Relaxed structures from a DFT study of a free-standing 0.45 nm thick (112) film of TaAs (I41md); 4 atomic layers, unlike faces with the top one Ta-terminated

They can include metastable forms, forms that only their symmetry keeps from distorting, and reference structures, such as a clean host or a free molecule. Many lattices were held, and may come from another functional.

A film (4 As and 4 Ta atoms), relaxed in PBEsol:
8
Lattice="4.8713 0 0 0 6.3454 0 0 0 17.6" pbc="T T F"
As 1.299 3.16 7.163
As 4.79 6.332 7.163
Ta 3.849 2.174 8.214
Ta 2.24 5.347 8.214
Ta 0.029 0.039 9.68
Ta 1.189 3.212 9.68
As 2.445 0.92 10.142
As 3.644 4.093 10.142

A film (4 As and 4 Ta atoms), relaxed in r2SCAN:
8
Lattice="4.8713 0 0 0 6.3454 0 0 0 17.6" pbc="T T F"
As 1.33 3.157 7.154
As 4.759 6.33 7.154
Ta 3.86 2.166 8.206
Ta 2.229 5.338 8.206
Ta 0.019 0.051 9.683
Ta 1.198 3.224 9.683
As 2.431 0.92 10.157
As 3.658 4.092 10.157
